Relaxed structures: P21/m Zn3Mo2O9(10-2) on I-42d SiO2(110)

1 cell of Zn3Mo2O9(10-2) on 4 of SiO2(110), with [010] along [001]; the film is strained by +2.9% and +0.3% in the plane and −1.7% along its normal. The learned potential PET-MAD placed the film on the substrate, for up to three pairs of terminations. DFT then relaxed up to 6 Å on each side of the interface, with the rest of the substrate held and the rest of the film rigid, and the same atoms of each slab alone.

The interface (20 Mo, 178 O, 44 Si and 30 Zn atoms), relaxed in r2SCAN+rVV10:
272
Lattice="-5.2997 5.0174 0 -9.5004 -10.0349 0 0 0 53.76" pbc="T T F"
O -8.774 -7.956 7.405
O -9.049 -2.938 7.405
O -4.024 -2.938 7.405
O -4.299 2.079 7.405
Si -7.595 -7.558 8.261
Si -7.87 -2.54 8.261
Si -2.845 -2.54 8.261
Si -3.119 2.477 8.261
O -12.03 -6.091 8.539
O -7.005 -6.091 8.539
O -7.28 -1.074 8.539
O -2.255 -1.074 8.539
O -12.066 -3.53 9.227
O -7.041 -3.53 9.227
O -7.316 1.488 9.227
O -2.291 1.488 9.227
Si -12.271 -5.047 9.75
Si -7.246 -5.047 9.75
Si -7.521 -0.03 9.75
Si -2.496 -0.03 9.75
O -13.775 -5.293 10.282
O -8.75 -5.293 10.282
O -9.025 -0.275 10.282
O -4 -0.275 10.282
O -11.261 -5.298 10.977
O -6.236 -5.299 10.977
O -6.51 -0.281 10.977
O -1.485 -0.281 10.977
Si -14.788 -5.018 11.503
Si -9.764 -5.018 11.503
Si -10.038 0 11.503
Si -5.013 0 11.503
O -9.312 -8.507 11.991
O -9.587 -3.489 11.991
O -4.562 -3.489 11.991
O -4.837 1.528 11.991
O -9.45 -6.001 12.742
O -9.725 -0.984 12.742
O -4.7 -0.984 12.742
O -4.975 4.034 12.742
Si -9.638 -7.526 13.233
Si -9.912 -2.509 13.233
Si -4.888 -2.509 13.233
Si -5.162 2.509 13.233
O -11.15 -7.797 13.724
O -11.425 -2.779 13.724
O -6.4 -2.779 13.724
O -6.675 2.238 13.724
O -8.638 -7.797 14.47
O -8.913 -2.779 14.47
O -3.888 -2.779 14.47
O -4.162 2.238 14.47
Si -7.125 -7.526 14.961
Si -7.4 -2.509 14.961
Si -2.375 -2.509 14.961
Si -2.65 2.509 14.961
O -11.963 -6.001 15.452
O -6.938 -6.001 15.452
O -7.213 -0.984 15.452
O -2.187 -0.984 15.452
O -12.1 -3.492 16.197
O -7.075 -3.492 16.197
O -7.35 1.525 16.197
O -2.325 1.525 16.197
Si -12.288 -5.017 16.688
Si -7.263 -5.017 16.688
Si -7.537 0 16.688
Si -2.513 0 16.688
O -13.8 -5.288 17.179
O -8.775 -5.288 17.179
O -9.05 -0.271 17.179
O -4.025 -0.271 17.179
O -11.288 -5.288 17.924
O -6.263 -5.288 17.924
O -6.537 -0.271 17.924
O -1.512 -0.271 17.924
Si -9.775 -5.017 18.415
Si -4.75 -5.017 18.415
Si -5.025 0 18.415
Si 0 0 18.415
O -9.313 -8.51 18.906
O -9.588 -3.492 18.906
O -4.563 -3.492 18.906
O -4.837 1.525 18.906
O -9.45 -6.001 19.652
O -9.725 -0.984 19.652
O -4.7 -0.984 19.652
O -4.975 4.034 19.652
Si -9.638 -7.526 20.143
Si -9.912 -2.509 20.143
Si -4.888 -2.509 20.143
Si -5.162 2.509 20.143
O -11.153 -7.883 20.572
O -6.423 -2.713 20.582
O -11.416 -2.77 20.679
O -6.669 2.314 20.697
O -8.672 -7.807 21.374
O -3.913 -2.887 21.36
O -8.881 -2.704 21.394
O -4.142 2.222 21.378
Si -2.604 2.43 21.838
Si -7.172 -7.536 21.877
Si -7.346 -2.479 21.884
Si -2.441 -2.527 21.898
O -11.81 -6.072 22.274
O -7.06 -6.038 22.427
O -2.514 -0.998 22.413
O -7.031 -1.005 22.491
O -6.917 -3.524 23.028
O -12.277 -3.591 23.054
O -7.366 1.52 23.123
O -2.234 1.48 23.099
Si -12.283 -5.13 23.487
Si -7.198 -4.979 23.648
Si -7.455 0.004 23.69
Si -2.502 -0.007 23.685
O -13.719 -5.648 23.973
O -8.957 -0.356 24.099
O -8.713 -4.972 24.223
O -3.894 0.063 24.507
O -10.114 -2.681 24.63
O -11.229 -5.15 24.724
O -1.408 -0.566 24.722
O -6.162 -5.418 24.789
Si -9.889 -4.211 25.006
O -6.445 -0.005 24.982
Si -10.019 -1.103 25.084
Si -5.235 3.932 25.147
O -5.19 2.311 25.277
Si -5.05 0.702 25.428
O -7.53 -2.871 25.851
O -9.35 -7.368 26.213
O -14.344 -5.371 26.519
O -9.866 -4.533 26.625
O -9.601 -0.984 26.589
Zn -13.402 -3.716 26.858
O -12.011 -6.956 26.997
O -4.713 0.395 27.032
Mo -10.384 -6.278 27.088
O -5.136 -2.856 27.415
Mo -6.96 -2.649 27.441
O -11.997 -2.543 27.409
Zn -9.385 0.392 27.783
Zn -3.646 -1.582 28.02
O -7.157 -0.981 28.004
Zn -3.464 1.711 28.024
O -2.099 -0.276 28.137
Zn -6.313 0.889 28.17
O -8.055 1.681 28.396
O -5.194 2.745 28.415
O -7.755 -3.834 28.521
O -8.767 -9.158 28.636
Mo -5.662 4.489 28.69
O -9.988 -6.244 28.772
Mo -11.507 -2.071 29.061
O -10.416 -0.701 29.134
Zn -9.011 -4.706 29.662
O -2.775 1.92 29.829
O -10.746 -3.49 29.852
O -7.607 -6.597 30.011
O -4.294 -1.652 29.986
O -6.277 0.425 30.164
Zn -8.171 1.685 30.326
O -5.626 4.578 30.431
Mo -5.727 -1.083 30.912
O -6.972 -2.323 30.984
Mo -11.775 -7.583 31.432
O -9.165 0.509 31.456
O -7.05 2.696 31.488
O -12.119 -5.843 31.649
O -9.167 -4.829 31.593
O -10.037 -7.809 31.66
Zn -13.907 -4.553 31.792
Zn -8.273 -6.534 32.027
Zn -10.923 -4.021 32.025
Zn -7.938 -3.497 32.257
O -6.507 -5.256 32.392
O -9.733 -2.208 32.399
O -12.68 -3.222 32.459
O -5.293 -0.712 32.563
Mo -10.067 -0.469 32.613
O -3.166 1.494 32.617
Mo -6.634 3.154 33.138
O -5.445 4.455 33.084
Zn -4.245 0.385 33.756
O -7.257 -2.836 33.928
O -2.759 -1.288 34.024
O -5.977 1.753 34.017
O -8.769 -6.485 34.119
O -10.852 -4.506 34.121
O -9.574 0.082 34.21
Zn -12.588 -3.135 34.381
Mo -10.196 -5.907 35
O -11.39 -7.204 35.051
O -13.661 -4.251 35.52
Mo -6.762 -2.284 35.524
O -11.536 -2.042 35.574
O -5.022 -2.512 35.746
O -7.104 -0.547 35.735
O -4.152 0.468 35.679
Zn -8.892 0.744 35.878
Zn -3.258 -1.237 36.113
Zn -5.908 1.276 36.111
Zn -2.923 1.8 36.343
O -1.492 0.04 36.478
O -7.665 2.075 36.545
O -4.718 3.089 36.485
O -9.778 -5.45 36.65
Mo -14.552 -5.207 36.699
O -7.652 -3.244 36.703
Mo -11.12 -1.584 37.224
O -9.93 -0.283 37.17
Zn -8.73 -4.353 37.842
O -11.743 -7.574 38.014
O -7.245 -6.026 38.11
O -10.463 -2.986 38.103
O -3.754 -1.188 38.205
O -5.838 0.791 38.207
O -14.06 -4.656 38.296
Zn -7.574 2.162 38.467
O -6.375 -1.907 39.137
Mo -5.181 -0.61 39.086
Mo -11.248 -7.022 39.61
O -8.646 1.046 39.606
O -6.521 3.255 39.66
O -9.508 -7.25 39.832
O -11.59 -5.285 39.821
O -8.638 -4.27 39.765
Zn -13.378 -3.994 39.964
Zn -7.744 -5.975 40.199
Zn -10.394 -3.462 40.197
Zn -7.409 -2.938 40.429
O -5.978 -4.698 40.564
O -12.151 -2.663 40.632
O -9.204 -1.649 40.571
O -4.764 -0.153 40.736
Mo -9.538 0.09 40.785
O -2.637 2.053 40.789
O -14.396 -5.023 41.233
Mo -6.091 3.733 41.283
Zn -3.724 0.926 41.922
O -2.231 -0.654 42.116
O -5.366 2.344 42.125
O -6.793 -2.326 42.168
O -8.236 -5.944 42.292
O -10.345 -3.965 42.289
O -9.03 0.635 42.367
Zn -12.074 -2.58 42.586
Mo -9.674 -5.362 43.145
O -10.883 -6.653 43.206
O -13.181 -3.759 43.651
Mo -6.185 -1.679 43.696
O -4.44 -1.918 43.843
O -11.065 -1.526 43.83
O -6.533 0.049 43.846
O -3.726 0.924 43.88
Zn -8.361 1.335 44.078
Zn -2.628 -0.728 44.172
Zn -5.435 1.925 44.173
Zn -2.451 2.28 44.284
O -7.114 2.65 44.618
O -1.068 0.704 44.7
O -4.083 3.566 44.704
O -9.272 -4.933 44.794
Mo -14.072 -4.697 44.853
O -6.968 -2.521 45.035
O -9.401 0.258 45.274
Mo -10.599 -1.015 45.46
Zn -8.213 -3.718 45.82
O -6.725 -5.273 46.222
O -9.746 -2.397 46.239
O -13.561 -4.146 46.36

The strained slab of P21/m Zn3Mo2O9(10-2) alone (20 Mo, 90 O and 30 Zn atoms), relaxed in r2SCAN+rVV10:
140
Lattice="-5.2997 5.0174 0 -9.5004 -10.0349 0 0 0 33.6" pbc="T T F"
O -7.743 -3.312 6.547
O -9.327 -7.223 6.627
O -11.568 -5.098 6.626
Zn -13.182 -3.723 7.038
Mo -10.743 -6.469 7.423
O -2.445 2.3 7.623
O -14.334 -4.96 7.882
Mo -7.257 -2.79 8.076
O -12.095 -2.599 8.121
O -7.729 -1.02 8.246
O -5.463 -3.161 8.252
O -4.705 -0.097 8.274
Zn -3.896 -1.734 8.736
Zn -9.379 0.276 8.651
Zn -6.386 0.619 8.732
Zn -3.465 1.214 8.836
O -10.254 -5.954 9.044
O -8.098 1.625 9.026
O -2.076 -0.539 9.069
O -5.289 2.506 9.075
Mo -5.629 4.236 9.216
O -8.16 -3.743 9.256
O -10.459 -0.863 9.673
Mo -11.671 -2.148 9.759
Zn -9.264 -4.919 10.326
O -2.78 1.93 10.53
O -7.801 -6.578 10.621
O -11.001 -3.54 10.625
O -14.531 -5.159 10.748
O -4.292 -1.806 10.791
O -6.438 0.208 10.78
Zn -8.094 1.629 10.988
Mo -5.733 -1.185 11.629
O -6.933 -2.464 11.667
Mo -11.785 -7.573 12.122
O -9.18 0.475 12.106
O -7.056 2.701 12.177
O -10.043 -7.804 12.348
O -12.125 -5.838 12.337
O -9.173 -4.824 12.281
Zn -13.913 -4.548 12.48
Zn -8.279 -6.529 12.715
Zn -10.929 -4.016 12.713
Zn -7.944 -3.492 12.946
O -6.513 -5.251 13.08
O -12.686 -3.217 13.148
O -9.739 -2.203 13.088
O -5.299 -0.707 13.252
Mo -10.073 -0.464 13.301
O -3.172 1.499 13.305
Mo -6.64 3.159 13.826
O -5.451 4.46 13.772
Zn -4.251 0.39 14.445
O -7.264 -2.831 14.616
O -2.765 -1.283 14.712
O -5.983 1.758 14.705
O -8.775 -6.48 14.808
O -10.858 -4.501 14.809
O -9.58 0.087 14.898
Zn -12.595 -3.13 15.07
O -11.396 -7.199 15.739
Mo -10.202 -5.902 15.688
O -13.667 -4.246 16.208
Mo -6.769 -2.279 16.212
O -11.542 -2.037 16.263
O -5.028 -2.507 16.434
O -7.11 -0.542 16.423
O -4.159 0.473 16.367
Zn -8.898 0.749 16.566
Zn -3.264 -1.232 16.801
Zn -5.914 1.281 16.799
Zn -2.929 1.805 17.032
O -1.498 0.045 17.166
O -7.671 2.08 17.234
O -4.724 3.094 17.174
O -9.784 -5.445 17.338
Mo -14.559 -5.202 17.387
O -7.658 -3.239 17.391
Mo -11.126 -1.579 17.912
O -9.936 -0.278 17.858
Zn -8.736 -4.348 18.531
O -11.749 -7.57 18.702
O -7.251 -6.021 18.798
O -10.469 -2.98 18.791
O -3.76 -1.183 18.894
O -5.844 0.796 18.895
O -14.066 -4.651 18.984
Zn -7.58 2.167 19.156
O -6.381 -1.902 19.826
Mo -5.187 -0.605 19.774
Mo -11.254 -7.017 20.298
O -8.652 1.051 20.294
O -6.527 3.26 20.349
O -9.514 -7.245 20.52
O -11.596 -5.28 20.509
O -8.644 -4.265 20.453
Zn -13.384 -3.989 20.652
Zn -7.75 -5.97 20.887
Zn -10.4 -3.457 20.885
Zn -7.415 -2.933 21.118
O -5.984 -4.693 21.252
O -12.157 -2.658 21.32
O -9.21 -1.644 21.26
O -4.77 -0.148 21.424
Mo -9.544 0.095 21.473
O -2.643 2.058 21.477
O -14.402 -5.018 21.922
Mo -6.097 3.738 21.971
Zn -3.73 0.931 22.61
O -2.237 -0.649 22.804
O -5.372 2.349 22.814
O -6.8 -2.321 22.856
O -8.242 -5.939 22.98
O -10.351 -3.96 22.977
O -9.036 0.64 23.055
Zn -12.08 -2.575 23.274
Mo -9.68 -5.357 23.833
O -10.89 -6.648 23.894
O -13.187 -3.754 24.339
Mo -6.191 -1.674 24.384
O -4.446 -1.913 24.531
O -11.071 -1.521 24.519
O -6.539 0.054 24.535
O -3.732 0.929 24.569
Zn -8.367 1.34 24.766
Zn -2.634 -0.723 24.86
Zn -5.441 1.93 24.861
Zn -2.457 2.285 24.973
O -7.12 2.655 25.306
O -1.074 0.709 25.388
O -4.089 3.571 25.392
O -9.278 -4.928 25.482
Mo -14.078 -4.692 25.541
O -6.974 -2.516 25.724
O -9.407 0.263 25.962
Mo -10.605 -1.01 26.148
Zn -8.22 -3.713 26.508
O -6.731 -5.268 26.911
O -9.752 -2.392 26.927
O -13.567 -4.14 27.048
